Relaxed surfaces of PdFe3 (Fm-3m)

Miller indices refer to the conventional cell with roughly a = 5.9 Å. A slab's termination, or an adsorbate's site, needn't be the most stable one. Unless it was free, the lattice is the bulk crystal's, which may come from another functional.

A (110) slab (15 Fe and 5 Pd atoms, net moment 46.4 μB), relaxed in r2SCAN:
20
Lattice="4.1779 0 0 0 5.9085 0 0 0 22.6359" pbc="T T F"
Fe 2.089 1.517 7.122
Fe 2.089 4.391 7.122
Pd 0 0 7.151
Fe 0 2.954 7.275
Fe 2.089 0 9.2
Fe 0 1.462 9.219
Fe 0 4.446 9.219
Pd 2.089 2.954 9.251
Pd 0 0 11.318
Fe 2.089 1.471 11.318
Fe 0 2.954 11.318
Fe 2.089 4.437 11.318
Fe 2.089 0 13.436
Fe 0 1.462 13.417
Pd 2.089 2.954 13.385
Fe 0 4.446 13.417
Fe 0 2.954 15.361
Pd 0 0 15.485
Fe 2.089 1.517 15.514
Fe 2.089 4.391 15.514

A (111) slab (9 Fe and 3 Pd atoms, net moment 28.2 μB), relaxed in r2SCAN with the first 4 atoms held:
12
Lattice="4.1779 0 0 -2.089 3.6182 0 0 0 23.661" pbc="T T F"
Fe 2.089 1.206 10.551
Fe 0 0 11.404
Pd 0 2.412 12.257
Fe 2.089 1.206 13.11
Fe 0 2.412 7.395
Fe 2.089 1.206 8.144
Pd 0 0 8.714
Fe 0 2.412 9.723
Fe 0 0 13.978
Fe 0 2.412 14.897
Pd 2.089 1.206 15.652
Fe 0 0 16.347

A (331) slab (48 Fe and 16 Pd atoms, net moment 149.5 μB), relaxed in r2SCAN:
64
Lattice="4.1779 0 0 0 18.2112 0 0 0 25.124" pbc="T T F"
Fe 0 2.692 7.33
Fe 2.089 1.206 7.574
Fe 0 10.441 7.616
Pd 2.089 9.018 7.865
Pd 0 18.075 7.895
Fe 0 7.572 8.15
Fe 2.089 16.637 8.154
Fe 2.089 6.232 8.599
Fe 0 15.331 8.691
Fe 2.089 13.936 8.802
Pd 2.089 3.401 8.9
Fe 0 4.856 8.876
Pd 0 12.506 9.114
Fe 2.089 11.067 9.362
Fe 0 1.886 9.517
Fe 0 9.601 9.822
Fe 2.089 0.437 9.866
Fe 2.089 8.161 10.19
Fe 0 17.254 10.26
Pd 0 6.743 10.561
Pd 2.089 15.818 10.575
Fe 2.089 5.245 10.836
Fe 0 14.362 10.917
Fe 0 3.836 11.167
Fe 2.089 12.938 11.173
Fe 2.089 2.425 11.431
Fe 0 11.541 11.495
Pd 2.089 10.109 11.834
Pd 0 0.997 11.926
Fe 0 8.664 12.229
Fe 2.089 17.75 12.249
Fe 2.089 7.195 12.535
Fe 0 16.288 12.589
Fe 0 5.733 12.875
Fe 2.089 14.819 12.895
Pd 2.089 4.274 13.198
Pd 0 13.374 13.29
Fe 2.089 11.942 13.629
Fe 0 2.847 13.693
Fe 2.089 1.435 13.957
Fe 0 10.545 13.952
Fe 2.089 9.121 14.207
Fe 0 0.027 14.288
Pd 0 7.665 14.549
Pd 2.089 16.74 14.563
Fe 2.089 6.229 14.864
Fe 0 15.322 14.934
Fe 0 4.834 15.258
Fe 2.089 13.882 15.302
Fe 2.089 3.386 15.607
Fe 0 12.415 15.762
Pd 2.089 10.977 16.01
Fe 2.089 0.416 16.248
Pd 0 1.871 16.224
Fe 0 9.547 16.322
Fe 2.089 8.152 16.433
Fe 0 17.251 16.525
Fe 0 6.846 16.97
Fe 2.089 15.911 16.974
Pd 2.089 5.408 17.229
Pd 0 14.465 17.259
Fe 2.089 13.042 17.508
Fe 0 4.065 17.55
Fe 2.089 2.58 17.794

A (311) slab (36 Fe and 12 Pd atoms, net moment 112.5 μB), relaxed in r2SCAN:
48
Lattice="4.1779 0 0 0 13.8567 0 0 0 24.9689" pbc="T T F"
Pd 0 0.121 7.234
Fe 0 11.448 7.667
Fe 2.089 4.911 7.761
Fe 0 8.883 8.118
Fe 2.089 1.952 8.197
Fe 2.089 13.184 8.41
Fe 0 6.367 8.477
Pd 2.089 10.57 8.744
Pd 0 3.816 8.821
Fe 2.089 8.002 9.208
Fe 0 1.306 9.419
Fe 0 12.582 9.77
Fe 2.089 5.659 9.931
Fe 2.089 3.157 10.249
Fe 0 10.056 10.212
Pd 2.089 0.578 10.714
Pd 0 7.532 10.724
Fe 2.089 11.895 11.053
Fe 0 4.99 11.166
Fe 2.089 9.429 11.543
Fe 0 2.519 11.612
Fe 0 0.006 12.051
Fe 2.089 6.931 12.072
Pd 0 11.348 12.438
Pd 2.089 4.398 12.531
Fe 2.089 1.883 12.918
Fe 0 8.816 12.897
Fe 0 6.317 13.426
Fe 2.089 13.227 13.357
Fe 2.089 10.756 13.803
Fe 0 3.851 13.916
Pd 2.089 8.214 14.245
Pd 0 1.312 14.254
Fe 0 12.589 14.72
Fe 2.089 5.69 14.757
Fe 0 10.087 15.037
Fe 2.089 3.164 15.199
Fe 2.089 0.584 15.55
Fe 0 7.744 15.761
Pd 2.089 11.93 16.148
Pd 0 5.176 16.225
Fe 2.089 9.379 16.492
Fe 0 2.562 16.559
Fe 0 13.794 16.772
Fe 2.089 6.864 16.85
Fe 0 10.836 17.208
Fe 2.089 4.298 17.302
Pd 2.089 1.768 17.735

A (210) slab (48 Fe and 16 Pd atoms, net moment 150.5 μB), relaxed in r2SCAN:
64
Lattice="5.9085 0 0 0 13.2118 0 0 0 24.8494" pbc="T T F"
Fe 1.252 2.189 7.308
Fe 4.657 2.189 7.308
Pd 0 13.208 7.798
Fe 2.954 0.067 7.876
Pd 2.954 6.704 7.988
Fe 0 6.755 8.051
Fe 1.39 4.721 8.417
Fe 4.519 4.721 8.417
Fe 1.543 11.255 8.373
Fe 4.365 11.255 8.373
Pd 0 9.298 8.902
Pd 2.954 2.776 9.062
Fe 2.954 9.249 9.091
Fe 0 2.795 9.192
Fe 1.517 0.692 9.696
Fe 4.392 0.692 9.696
Fe 1.416 7.325 9.902
Fe 4.493 7.325 9.902
Fe 0 11.88 10.335
Pd 2.954 11.868 10.434
Fe 2.954 5.309 10.491
Pd 0 5.288 10.555
Fe 1.433 9.871 10.985
Fe 4.476 9.871 10.985
Fe 1.54 3.351 11.156
Fe 4.369 3.351 11.156
Pd 0 1.36 11.628
Fe 2.954 1.334 11.711
Fe 0 7.922 11.848
Pd 2.954 7.964 11.845
Fe 1.434 12.555 12.357
Fe 4.474 12.555 12.357
Fe 1.52 5.941 12.492
Fe 4.389 5.941 12.492
Pd 0 10.533 13.004
Fe 2.954 10.574 13.002
Fe 0 3.951 13.139
Pd 2.954 3.925 13.221
Fe 1.414 1.933 13.693
Fe 4.494 1.933 13.693
Fe 1.521 8.626 13.865
Fe 4.387 8.626 13.865
Pd 2.954 13.208 14.295
Pd 0 6.628 14.416
Fe 0 13.188 14.358
Fe 2.954 6.616 14.514
Fe 1.538 11.171 14.948
Fe 4.37 11.171 14.948
Fe 1.438 4.593 15.154
Fe 4.471 4.593 15.154
Fe 2.954 2.49 15.657
Pd 0 2.509 15.788
Fe 0 9.247 15.758
Pd 2.954 9.198 15.947
Fe 1.565 0.564 16.433
Fe 4.344 0.564 16.433
Fe 1.411 7.242 16.477
Fe 4.497 7.242 16.477
Fe 2.954 11.741 16.798
Pd 0 11.793 16.862
Fe 0 5.217 16.973
Pd 2.954 5.288 17.052
Fe 1.703 3.096 17.541
Fe 4.206 3.096 17.541

A (211) slab (27 Fe and 9 Pd atoms, net moment 84.2 μB), relaxed in r2SCAN:
36
Lattice="4.1779 0 0 0 10.2338 0 0 0 23.9285" pbc="T T F"
Pd 0 0.164 7.236
Fe 0 2.725 7.21
Fe 0 7.814 7.247
Fe 0 5.209 7.31
Pd 2.089 6.787 8.183
Fe 2.089 4.204 8.289
Fe 2.089 9.353 8.26
Fe 2.089 1.723 8.369
Fe 0 5.991 9.547
Fe 0 8.528 9.53
Fe 0 0.872 9.577
Pd 0 3.424 9.594
Fe 2.089 7.62 10.694
Pd 2.089 10.191 10.741
Fe 2.089 2.553 10.775
Fe 2.089 5.113 10.757
Fe 0 1.706 11.964
Fe 0 4.278 11.971
Pd 0 6.823 11.964
Fe 0 9.367 11.958
Fe 2.089 0.858 13.153
Pd 2.089 3.454 13.187
Fe 2.089 6.025 13.235
Fe 2.089 8.532 13.172
Pd 0 10.221 14.335
Fe 0 2.539 14.352
Fe 0 5.117 14.399
Fe 0 7.654 14.382
Fe 2.089 1.688 15.56
Fe 2.089 9.441 15.64
Fe 2.089 4.292 15.669
Pd 2.089 6.858 15.745
Fe 0 8.436 16.619
Fe 0 0.686 16.718
Pd 0 3.247 16.693
Fe 0 5.831 16.682
